Relaxed surfaces of InSnIr (F-43m)

Miller indices refer to the conventional cell with roughly a = 6.3 Å. A slab's termination, or an adsorbate's site, needn't be the most stable one. Unless it was free, the lattice is the bulk crystal's, which may come from another functional.

A (111) slab (2 In, 2 Ir and 2 Sn atoms), relaxed in r2SCAN with the first 3 atoms held:
6
Lattice="4.4871 0 0 -2.2436 3.886 0 0 0 19.8356" pbc="T T F"
Sn 0 2.591 5.923
Ir 2.244 1.295 6.836
In 0 0 7.752
Sn 2.244 1.295 9.553
Ir 0 0 10.449
In 0 2.591 11.425

A (111) slab with C added as an adsorbate (1 C, 6 In, 6 Ir and 6 Sn atoms), relaxed in r2SCAN with the first 9 atoms held:
19
Lattice="0 7.7719 0 -6.7307 3.886 0 0 0 19.8356" pbc="T T F"
Sn -4.487 2.591 5.923
Sn 0 2.591 5.923
Sn -2.244 6.477 5.923
Ir -2.244 1.295 6.836
Ir -4.487 5.181 6.836
Ir 0 5.181 6.836
In 0 0 7.752
In -2.244 3.886 7.752
In -4.487 7.772 7.752
Sn -4.398 5.105 9.412
Sn -0.123 5.247 9.538
Sn -2.328 1.368 9.567
Ir -2.363 3.935 10.483
Ir -6.716 4.212 10.59
Ir -4.931 7.465 10.649
C -5.976 5.901 10.914
In -2.298 6.625 11.403
In -4.601 10.256 11.404
In -0.555 3.458 12.422

A (111) slab with C added as an adsorbate (1 C, 6 In, 6 Ir and 6 Sn atoms), relaxed in r2SCAN with the first 9 atoms held:
19
Lattice="0 7.7719 0 -6.7307 3.886 0 0 0 19.8356" pbc="T T F"
Sn -4.487 2.591 5.923
Sn 0 2.591 5.923
Sn -2.244 6.477 5.923
Ir -2.244 1.295 6.836
Ir -4.487 5.181 6.836
Ir 0 5.181 6.836
In 0 0 7.752
In -2.244 3.886 7.752
In -4.487 7.772 7.752
Sn -2.337 1.369 9.513
Sn -4.32 5.278 9.533
Sn -6.714 8.949 9.513
Ir -2.181 3.871 10.517
Ir -0.56 7.448 10.499
Ir -4.469 7.833 10.517
C -5.803 4.421 11.084
In -4.37 2.584 11.604
In -6.678 6.581 11.604
In -2.619 6.26 11.849

A (111) slab (6 In, 6 Ir and 6 Sn atoms), relaxed in r2SCAN with the first 9 atoms held:
18
Lattice="0 7.7719 0 -6.7307 3.886 0 0 0 19.8356" pbc="T T F"
Sn -4.487 2.591 5.923
Sn 0 2.591 5.923
Sn -2.244 6.477 5.923
Ir -2.244 1.295 6.836
Ir -4.487 5.181 6.836
Ir 0 5.181 6.836
In 0 0 7.752
In -2.244 3.886 7.752
In -4.487 7.772 7.752
Sn -2.247 1.301 9.547
Sn -4.493 5.186 9.546
Sn -0.004 5.185 9.548
Ir -0.006 0.005 10.447
Ir -2.251 3.893 10.448
Ir -4.491 7.779 10.448
In -4.493 2.596 11.446
In -0.006 2.598 11.443
In -2.25 6.483 11.446

A (111) slab with CH3 added as an adsorbate (1 C, 3 H, 6 In, 6 Ir and 6 Sn atoms), relaxed in r2SCAN with the first 9 atoms held:
22
Lattice="0 7.7719 0 -6.7307 3.886 0 0 0 19.8356" pbc="T T F"
In -4.487 2.591 5.875
In 0 2.591 5.875
In -2.244 6.477 5.875
Ir 0 0 6.836
Ir -2.244 3.886 6.836
Ir -4.487 7.772 6.836
Sn -2.244 1.295 7.752
Sn -4.487 5.181 7.752
Sn 0 5.181 7.752
In -0.001 0.001 9.556
In -2.245 3.886 9.556
In -4.492 7.775 9.558
Ir -2.244 1.3 10.42
Ir -4.492 5.179 10.42
Ir -0.003 5.183 10.429
Sn -0.001 2.593 11.376
Sn -2.246 6.478 11.389
Sn -4.49 10.362 11.376
C -2.343 6.534 13.563
H -3.254 7.06 13.843
H -2.364 5.513 13.941
H -1.47 7.062 13.941

A (111) slab with CH3 added as an adsorbate (1 C, 3 H, 6 In, 6 Ir and 6 Sn atoms), relaxed in r2SCAN with the first 9 atoms held:
22
Lattice="0 7.7719 0 -6.7307 3.886 0 0 0 19.8356" pbc="T T F"
Sn -4.487 2.591 5.923
Sn 0 2.591 5.923
Sn -2.244 6.477 5.923
Ir -2.244 1.295 6.836
Ir -4.487 5.181 6.836
Ir 0 5.181 6.836
In 0 0 7.752
In -2.244 3.886 7.752
In -4.487 7.772 7.752
Sn -2.221 1.308 9.568
Sn -4.508 5.194 9.569
Sn 0.001 5.156 9.568
Ir 0 0.003 10.416
Ir -2.24 3.884 10.416
Ir -4.488 7.771 10.415
In -4.487 2.592 11.414
In -2.243 6.476 11.414
In -0.001 2.59 11.588
C -6.697 6.48 13.774
H -0.861 2.094 14.142
H -5.807 5.952 14.109
H -6.674 7.512 14.122
